Relaxed structures from a DFT study of Al on Hf's site in a stack of amorphous HfO2 between Ru(0001) electrodes

They can include metastable forms and reference structures, such as a clean host or a free molecule. Learned potentials proposed many of the starting structures, and made any amorphous part.

A periodic cell (AlHf42O86Ru75), relaxed in r2SCAN:
204
Lattice="9.7515 0 0 0.3751 9.7442 0 0.8912 0.2495 27.3937" pbc="T T T"
Ru 2.158 0.968 0.03
Ru 7.418 2.29 0.033
Ru 5.61 4.172 0.017
Ru 8.162 4.793 0.05
Ru 0.266 2.837 0.096
Ru 3.67 0.492 2.025
Ru 6.29 1.15 2.017
Ru 4.416 3.104 2.021
Ru 2.544 5.075 1.972
Ru 5.152 5.721 2.001
Ru 7.786 6.347 2.023
Ru 0.677 6.988 1.995
Ru 3.302 7.646 1.98
Ru 5.928 8.302 1.986
Ru 8.536 8.945 2.033
Ru 1.415 9.596 2.036
Ru 8.916 1.789 2.104
Ru 1.785 2.452 2.117
Ru 7.042 3.739 2.117
Ru 9.678 4.413 2.095
Ru 9.281 0.275 4.199
Ru 2.168 0.92 4.189
Ru 4.781 1.575 4.169
Ru 7.406 2.209 4.192
Ru 0.269 2.901 4.205
Ru 2.901 3.576 4.173
Ru 5.513 4.21 4.166
Ru 8.173 4.852 4.183
Ru 1.055 5.505 4.186
Ru 3.645 6.144 4.17
Ru 6.271 6.797 4.16
Ru 8.933 7.445 4.178
Ru 1.795 8.079 4.184
Ru 4.402 8.734 4.166
Ru 7.032 9.378 4.163
Ru 3.636 0.493 6.339
Ru 6.268 1.15 6.328
Ru 8.903 1.794 6.335
Ru 1.756 2.456 6.292
Ru 4.379 3.098 6.271
Ru 7.019 3.741 6.288
Ru 9.659 4.42 6.337
Ru 5.145 5.71 6.301
Ru 7.765 6.366 6.26
Ru 0.663 7.008 6.335
Ru 5.887 8.327 6.284
Ru 8.519 8.953 6.341
Ru 1.391 9.599 6.327
Ru 2.533 5.052 6.359
Ru 3.271 7.653 6.36
Ru 2.905 3.529 8.328
Ru 5.526 4.152 8.342
Ru 8.029 4.868 8.293
Ru 6.256 6.777 8.303
Ru 9.226 0.264 8.445
Ru 2.151 0.998 8.374
Ru 4.822 1.609 8.356
Ru 7.355 2.235 8.361
Ru 9.95 2.912 8.379
Ru 8.848 7.381 8.404
Ru 1.732 8.093 8.374
Ru 6.97 9.389 8.356
Ru 1.1 5.533 8.463
Ru 3.699 6.095 8.485
Ru 4.373 8.743 8.467
O 2.393 1.659 10.333
O 8.368 6.73 10.345
O 9.387 2.994 10.374
O 4.039 8.729 10.508
O 8.951 0.378 10.572
O 1.413 5.532 10.661
O 3.919 5.962 10.76
Hf 9.216 4.905 10.968
Hf 5.978 6.21 10.976
Hf 2.399 7.494 11.067
Hf 3.039 3.893 11.181
Al 3.603 0.569 11.403
Hf 0.633 1.524 11.446
Hf 8.5 8.541 11.401
O 6.53 7.989 11.646
O 4.276 2.251 11.716
O 7.189 4.827 11.678
O 10.142 7.653 12.028
O 2.265 9.596 12.007
O 1.448 3.287 12.241
O 3.824 4.395 12.919
O 9.372 5.044 12.959
O 4.813 9.753 12.984
O 2.616 7.12 13.148
O 7.937 9.454 13.242
O 9.597 1.59 13.335
O 5.644 6.231 13.377
O 6.492 3.057 13.748
Hf 6.25 8.225 13.699
Hf 4.603 2.575 13.768
Hf 7.466 4.788 13.843
Hf 10.185 6.695 13.895
O 2.567 1.641 13.967
Hf 2.927 9.318 13.994
O 8.071 6.973 14.092
Hf 1.074 2.964 14.373
Hf 3.822 5.946 14.393
O 0.918 8.692 14.544
O 1.719 5.065 14.58
Hf 8.61 0.558 14.815
O 4.446 8.057 14.778
O 8.992 3.746 15.12
O 4.361 4.16 15.272
O 4.611 1.518 15.658
O 7.052 5.202 15.784
O 6.605 8.566 15.783
O 10.105 1.488 15.966
O 9.791 6.536 15.974
O 2.825 9.521 16.024
O 7.494 1.563 16.151
O 2.807 6.777 16.197
O 2.097 3.132 16.273
O 9.023 8.937 16.425
Hf 4.842 9.393 16.526
Hf 7.718 6.983 16.599
Hf 1.555 5.121 16.688
Hf 1.261 8.33 16.653
Hf 8.023 3.535 16.897
Hf 4.191 3.099 16.971
O 5.47 6.555 17.682
Hf 1.085 1.964 17.804
O 6.038 3.55 17.757
O 3.294 4.766 17.845
Hf 7.66 0.3 17.893
O 10.04 3.964 17.852
O 5.678 0.607 17.993
O 8.05 5.395 18.044
O 1.264 6.701 18.122
O 3.998 8.788 18.229
O 1.117 9.655 18.229
O 3.142 1.789 18.253
Hf 3.49 6.804 18.415
O 7.709 8.072 18.407
O 8.572 2.063 18.463
Hf 6.141 5.203 18.996
Hf 4.426 0.744 19.632
Hf 9.623 5.539 19.638
O 8.736 9.783 20.021
O 4.404 6.005 20.084
O 2.558 7.581 20.085
O 1.615 4.822 20.219
Hf 1.14 9.007 20.23
O 7.414 6.191 20.302
O 0.731 1.586 20.426
O 5.632 8.7 20.399
O 8.64 3.988 20.468
O 9.623 7.435 20.454
O 6.211 1.405 20.645
Hf 7.586 8.173 20.612
O 5.83 4.045 20.653
Hf 8.408 2.043 20.768
O 3.303 9.746 20.812
O 3.669 2.507 20.863
Hf 3.202 4.573 21.28
Hf 4.115 7.761 21.417
Hf 2.076 1.463 22.048
Hf 7.097 5.062 22.016
Hf 5.377 2.448 22.185
O 1.304 9.289 22.243
O 5.869 6.798 22.263
O 2.949 6.256 22.433
O 7.357 3.046 22.473
O 8.931 5.694 22.584
O 8.905 1.295 22.722
O 2.01 3.469 22.68
O 7.764 8.556 22.697
O 4.774 4.252 22.909
O 4.022 1.186 22.994
O 4.113 8.356 23.39
Hf 9.459 9.131 23.54
O 1.745 1.308 24.141
O 6.952 5.336 24.151
O 10.351 7.44 24.166
Hf 6.152 7.455 24.159
Hf 8.003 2.227 24.337
Hf 2.621 6.929 24.29
O 5.997 2.368 24.435
O 9.347 3.683 24.539
Hf 9.116 5.812 24.504
Hf 3.557 0.267 24.726
Hf 1.634 3.272 24.675
Hf 5.304 4.282 24.906
O 1.588 5.349 25.07
O 4.557 6.299 25.051
O 8.491 0.432 25.173
O 3.529 3.478 25.297
O 7.893 7.38 25.259
O 5.681 9.121 25.271
O 2.614 8.628 25.37
Ru 5.718 1.877 27.34
Ru 1.867 5.667 27.291
Ru 4.573 6.361 27.269
Ru 7.274 7.019 27.299
Ru 5.367 9.011 27.323
Ru 8.003 9.686 27.314
Ru 10.197 0.573 27.39
Ru 3.751 3.731 27.371
Ru 9.814 7.647 27.385
Ru 2.69 8.384 27.367

A periodic cell (AlHf42O86Ru75), relaxed in r2SCAN:
204
Lattice="9.7515 0 0 0.3751 9.7442 0 0.8912 0.2495 27.3937" pbc="T T T"
Ru 9.343 0.352 0.03
Ru 5.641 4.197 0.025
Ru 8.96 7.432 0.023
Ru 1.827 8.161 0.001
Ru 2.194 0.994 0.051
Ru 7.454 2.314 0.052
Ru 0.291 2.863 0.124
Ru 8.195 4.828 0.074
Ru 6.329 1.182 2.041
Ru 4.449 3.136 2.039
Ru 2.581 5.103 1.997
Ru 5.189 5.752 2.017
Ru 7.821 6.378 2.048
Ru 0.707 7.02 2.028
Ru 3.339 7.675 2.003
Ru 5.966 8.335 2.011
Ru 3.706 0.525 2.053
Ru 8.951 1.82 2.143
Ru 1.82 2.48 2.147
Ru 7.083 3.771 2.141
Ru 9.711 4.44 2.125
Ru 8.573 8.974 2.066
Ru 1.452 9.63 2.062
Ru 9.318 0.304 4.239
Ru 2.212 0.953 4.22
Ru 4.826 1.606 4.199
Ru 7.448 2.252 4.229
Ru 0.308 2.927 4.245
Ru 2.942 3.602 4.197
Ru 5.562 4.244 4.177
Ru 8.204 4.879 4.22
Ru 1.088 5.527 4.206
Ru 3.687 6.175 4.19
Ru 6.301 6.84 4.189
Ru 8.961 7.484 4.212
Ru 1.827 8.116 4.206
Ru 4.447 8.765 4.189
Ru 7.067 9.41 4.206
Ru 6.316 1.199 6.349
Ru 1.805 2.48 6.331
Ru 4.441 3.15 6.265
Ru 5.197 5.739 6.349
Ru 7.792 6.402 6.278
Ru 0.692 7.046 6.346
Ru 3.674 0.54 6.365
Ru 8.945 1.819 6.391
Ru 7.056 3.784 6.351
Ru 9.694 4.449 6.375
Ru 2.566 5.084 6.354
Ru 3.299 7.685 6.36
Ru 5.933 8.351 6.361
Ru 8.554 8.989 6.409
Ru 1.442 9.653 6.375
Ru 2.967 3.562 8.31
Ru 4.866 1.627 8.39
Ru 7.443 2.289 8.404
Ru 10.018 2.917 8.436
Ru 5.561 4.229 8.387
Ru 8.097 4.947 8.369
Ru 1.115 5.546 8.448
Ru 6.282 6.804 8.378
Ru 8.93 7.416 8.421
Ru 1.747 8.11 8.379
Ru 4.364 8.717 8.436
Ru 9.305 0.294 8.505
Ru 2.224 1.056 8.475
Ru 3.712 6.138 8.472
Ru 6.966 9.461 8.48
O 5.62 0.798 10.129
O 8.301 6.428 10.177
O 9.3 2.886 10.384
O 3.975 8.601 10.538
O 9.004 0.338 10.617
O 2.751 1.639 10.635
O 1.327 5.564 10.631
O 3.796 5.963 10.816
Hf 2.859 4.042 10.91
Al 4.122 0.467 11.037
Hf 2.283 7.515 11.044
Hf 9.234 4.739 11.085
Hf 5.848 5.942 11.076
Hf 8.4 8.455 11.16
Hf 0.769 1.451 11.414
O 6.497 7.765 11.639
O 7.231 4.713 11.79
O 9.909 7.49 11.979
O 2.003 9.4 12.019
O 1.354 3.385 12.121
O 4.316 3.645 12.162
O 4.463 0.483 12.795
O 9.374 4.919 13.105
O 2.494 6.971 13.1
O 7.908 9.355 13.19
O 9.573 1.626 13.27
O 5.536 6.077 13.376
Hf 4.691 2.413 13.7
Hf 6.379 8.056 13.685
O 2.489 1.739 13.848
O 6.591 2.854 13.824
Hf 7.44 4.656 13.914
Hf 10.152 6.697 13.864
Hf 2.862 9.478 13.864
O 7.982 6.859 14.161
Hf 0.987 3.053 14.279
Hf 3.722 6.063 14.437
O 4.415 8.203 14.453
O 0.892 8.695 14.482
O 1.738 5.084 14.563
Hf 8.574 0.587 14.739
O 4.235 4.105 14.992
O 8.966 3.709 15.209
O 4.566 1.486 15.624
O 6.963 5.119 15.817
O 6.488 8.412 15.778
O 10.076 1.438 15.927
O 9.778 6.528 15.946
O 2.8 9.525 15.927
O 7.457 1.517 16.147
O 2.856 6.835 16.138
O 2.029 3.142 16.204
O 8.958 8.916 16.341
Hf 4.8 9.373 16.475
Hf 7.662 6.92 16.62
Hf 1.228 8.372 16.593
Hf 1.491 5.13 16.68
Hf 4.112 3.133 16.839
Hf 7.946 3.469 16.943
Hf 1.065 1.959 17.748
O 5.933 3.519 17.733
O 3.272 4.802 17.72
O 5.461 6.549 17.69
Hf 7.661 0.251 17.875
O 10.047 3.954 17.869
O 5.665 0.518 17.953
O 8.014 5.327 18.053
O 1.29 6.736 18.062
O 3.139 1.819 18.172
O 3.917 8.789 18.162
O 1.053 9.66 18.188
Hf 3.472 6.814 18.414
O 7.739 8.021 18.383
O 8.529 2.053 18.457
Hf 6.093 5.166 19.011
Hf 4.419 0.758 19.598
Hf 9.588 5.512 19.643
O 8.7 9.764 20.013
O 4.37 5.961 20.072
O 2.552 7.59 20.079
O 1.609 4.848 20.184
Hf 1.116 9.002 20.215
O 7.397 6.161 20.29
O 5.607 8.676 20.336
O 10.461 1.56 20.414
O 9.606 7.423 20.426
O 8.668 3.965 20.5
O 6.169 1.386 20.632
O 5.87 4.008 20.643
Hf 7.557 8.146 20.626
Hf 8.396 2.02 20.78
O 3.649 2.523 20.849
O 3.31 9.76 20.792
Hf 3.14 4.568 21.317
Hf 4.108 7.766 21.42
Hf 7.089 5.05 22.027
Hf 2.059 1.454 22.052
Hf 5.355 2.447 22.181
O 5.881 6.821 22.241
O 1.295 9.277 22.221
O 2.933 6.269 22.437
O 7.341 3.024 22.473
O 8.913 5.709 22.587
O 8.917 1.301 22.723
O 1.976 3.462 22.684
O 7.766 8.574 22.674
O 4.775 4.262 22.892
O 3.996 1.197 22.997
O 4.103 8.366 23.381
Hf 9.452 9.135 23.539
O 1.726 1.301 24.143
O 6.938 5.331 24.148
Hf 6.136 7.454 24.168
O 10.349 7.451 24.175
Hf 7.987 2.226 24.349
Hf 2.615 6.934 24.307
O 5.98 2.372 24.435
O 9.334 3.685 24.536
Hf 9.111 5.817 24.515
Hf 3.553 0.281 24.746
Hf 1.614 3.262 24.713
Hf 5.297 4.281 24.919
O 1.582 5.348 25.066
O 4.558 6.305 25.052
O 8.456 0.425 25.161
O 7.879 7.381 25.243
O 3.521 3.48 25.302
O 5.67 9.117 25.274
O 2.631 8.628 25.389
Ru 1.895 5.692 27.318
Ru 4.603 6.384 27.291
Ru 7.307 7.05 27.316
Ru 5.398 9.037 27.344
Ru 8.037 9.718 27.336
Ru 5.75 1.899 27.369
Ru 3.779 3.759 27.388

A periodic cell (Hf43O86Ru75), relaxed in r2SCAN:
204
Lattice="9.7515 0 0 0.3751 9.7442 0 0.8912 0.2495 27.3937" pbc="T T T"
Ru 2.148 0.948 0.016
Ru 7.396 2.266 0.024
Ru 5.591 4.147 0
Ru 8.141 4.769 0.029
Ru 0.244 2.812 0.077
Ru 3.648 0.472 2.014
Ru 6.271 1.123 2.008
Ru 4.392 3.08 2.001
Ru 2.525 5.048 1.954
Ru 5.134 5.699 1.984
Ru 7.768 6.319 2.009
Ru 0.657 6.965 1.975
Ru 3.28 7.623 1.971
Ru 5.911 8.276 1.979
Ru 8.515 8.921 2.021
Ru 1.392 9.573 2.021
Ru 8.896 1.765 2.095
Ru 1.766 2.427 2.096
Ru 7.028 3.714 2.107
Ru 9.658 4.388 2.074
Ru 5.489 4.179 4.135
Ru 3.626 6.118 4.144
Ru 6.251 6.779 4.15
Ru 9.264 0.25 4.186
Ru 2.152 0.892 4.176
Ru 4.762 1.547 4.156
Ru 7.39 2.18 4.182
Ru 0.25 2.87 4.19
Ru 2.884 3.538 4.154
Ru 8.156 4.824 4.167
Ru 1.031 5.48 4.166
Ru 8.914 7.427 4.162
Ru 1.767 8.058 4.166
Ru 4.39 8.707 4.154
Ru 7.018 9.346 4.162
Ru 7.752 6.335 6.231
Ru 3.61 0.465 6.336
Ru 6.253 1.11 6.283
Ru 8.882 1.764 6.34
Ru 1.738 2.41 6.274
Ru 4.37 3.068 6.251
Ru 6.989 3.712 6.252
Ru 9.644 4.391 6.315
Ru 2.505 5.01 6.315
Ru 5.133 5.67 6.274
Ru 0.635 6.982 6.32
Ru 3.23 7.628 6.318
Ru 5.876 8.286 6.304
Ru 1.372 9.575 6.333
Ru 8.499 8.923 6.359
Ru 7.348 2.25 8.332
Ru 2.868 3.508 8.299
Ru 5.488 4.151 8.321
Ru 8.02 4.812 8.257
Ru 3.641 6.064 8.35
Ru 6.234 6.71 8.311
Ru 9.245 0.266 8.445
Ru 2.133 0.96 8.4
Ru 4.821 1.562 8.354
Ru 9.953 2.898 8.381
Ru 1.079 5.507 8.44
Ru 8.834 7.349 8.373
Ru 1.731 8.061 8.377
Ru 4.328 8.605 8.444
Ru 6.927 9.378 8.405
O 5.756 0.687 10.077
O 8.535 6.915 10.335
O 2.447 1.786 10.366
O 9.617 3.074 10.44
O 9.023 0.47 10.58
O 1.29 5.564 10.684
O 4.222 8.263 10.678
Hf 9.008 4.977 10.868
Hf 5.71 6.367 10.934
Hf 2.832 3.956 10.973
Hf 4.035 0.595 11.092
Hf 2.325 7.431 11.111
O 3.803 5.73 11.276
Hf 8.491 8.65 11.372
Hf 0.716 1.545 11.492
O 7.034 5.034 11.656
O 6.587 7.96 11.76
O 4.247 2.74 11.877
O 2.38 9.554 11.928
O 10.126 7.784 12.108
O 1.555 3.337 12.389
O 9.265 5.138 12.895
O 4.725 0.295 13.024
O 2.549 7.128 13.231
O 7.967 9.481 13.301
O 9.683 1.577 13.373
O 5.59 6.21 13.575
O 6.603 3.028 13.735
Hf 4.771 2.333 13.791
Hf 7.381 4.855 13.808
Hf 6.337 8.219 13.771
Hf 10.135 6.707 13.89
O 2.617 1.618 13.997
Hf 2.833 9.372 13.983
O 8.035 7.003 14.222
Hf 1.126 2.991 14.401
Hf 3.752 6.108 14.518
O 1.734 5.12 14.58
O 0.911 8.741 14.569
O 4.416 8.21 14.661
Hf 8.636 0.606 14.845
O 4.221 4.074 14.917
O 9.071 3.796 15.14
O 4.658 1.503 15.714
O 7.043 5.161 15.793
O 6.551 8.532 15.847
O 10.107 1.507 16.041
O 9.808 6.576 15.988
O 2.81 9.545 16.041
O 7.484 1.586 16.163
O 2.849 6.851 16.209
O 2.085 3.172 16.285
O 9.001 8.963 16.426
Hf 7.693 6.972 16.628
Hf 4.815 9.394 16.562
Hf 1.5 5.159 16.702
Hf 1.245 8.382 16.678
Hf 4.146 3.151 16.875
Hf 8.02 3.533 16.867
O 5.981 3.572 17.692
O 3.315 4.832 17.732
O 5.484 6.586 17.671
Hf 7.667 0.302 17.927
Hf 1.085 1.994 17.873
O 10.057 3.991 17.886
O 5.689 0.568 18.014
O 8.048 5.373 18.046
O 1.296 6.744 18.117
O 3.19 1.849 18.216
O 3.96 8.804 18.252
O 1.1 9.682 18.253
Hf 3.494 6.825 18.448
O 7.755 8.062 18.422
O 8.553 2.092 18.484
Hf 6.135 5.189 18.987
Hf 4.446 0.785 19.645
Hf 9.611 5.545 19.655
O 8.733 9.79 20.045
O 4.415 5.979 20.081
O 2.571 7.59 20.116
O 1.641 4.859 20.176
Hf 1.146 9.013 20.248
O 7.425 6.186 20.283
O 0.753 1.608 20.391
O 5.643 8.714 20.38
O 8.708 3.996 20.511
O 9.632 7.446 20.465
O 5.928 4.013 20.609
Hf 7.585 8.164 20.648
O 6.213 1.406 20.661
Hf 8.41 2.057 20.783
O 3.325 9.774 20.81
O 3.686 2.545 20.859
Hf 3.163 4.587 21.319
Hf 4.141 7.784 21.429
Hf 7.105 5.07 22.01
Hf 2.084 1.485 22.052
Hf 5.39 2.47 22.194
O 5.918 6.848 22.235
O 1.322 9.321 22.24
O 2.964 6.28 22.442
O 7.374 3.056 22.478
O 8.931 5.732 22.564
O 8.934 1.319 22.724
O 2.001 3.488 22.679
O 7.782 8.595 22.716
O 4.83 4.299 22.863
O 4.02 1.217 22.992
O 4.135 8.378 23.384
Hf 9.485 9.161 23.552
O 1.751 1.325 24.134
O 6.967 5.366 24.138
O 10.373 7.458 24.138
Hf 6.182 7.481 24.156
Hf 8.012 2.25 24.349
Hf 2.64 6.943 24.305
O 6 2.386 24.414
O 9.353 3.711 24.51
Hf 9.137 5.833 24.486
Hf 3.57 0.291 24.73
Hf 1.63 3.275 24.714
Hf 5.327 4.309 24.906
O 4.578 6.317 25.034
O 1.586 5.362 25.052
O 8.527 0.457 25.184
O 3.544 3.515 25.251
O 7.921 7.401 25.258
O 5.694 9.135 25.266
O 2.622 8.652 25.355
Ru 5.688 1.851 27.329
Ru 3.735 3.713 27.341
Ru 1.848 5.65 27.274
Ru 4.556 6.347 27.256
Ru 7.256 6.999 27.29
Ru 5.35 8.989 27.319
Ru 7.979 9.661 27.313
Ru 10.172 0.549 27.371
Ru 9.79 7.627 27.371
Ru 2.673 8.368 27.353
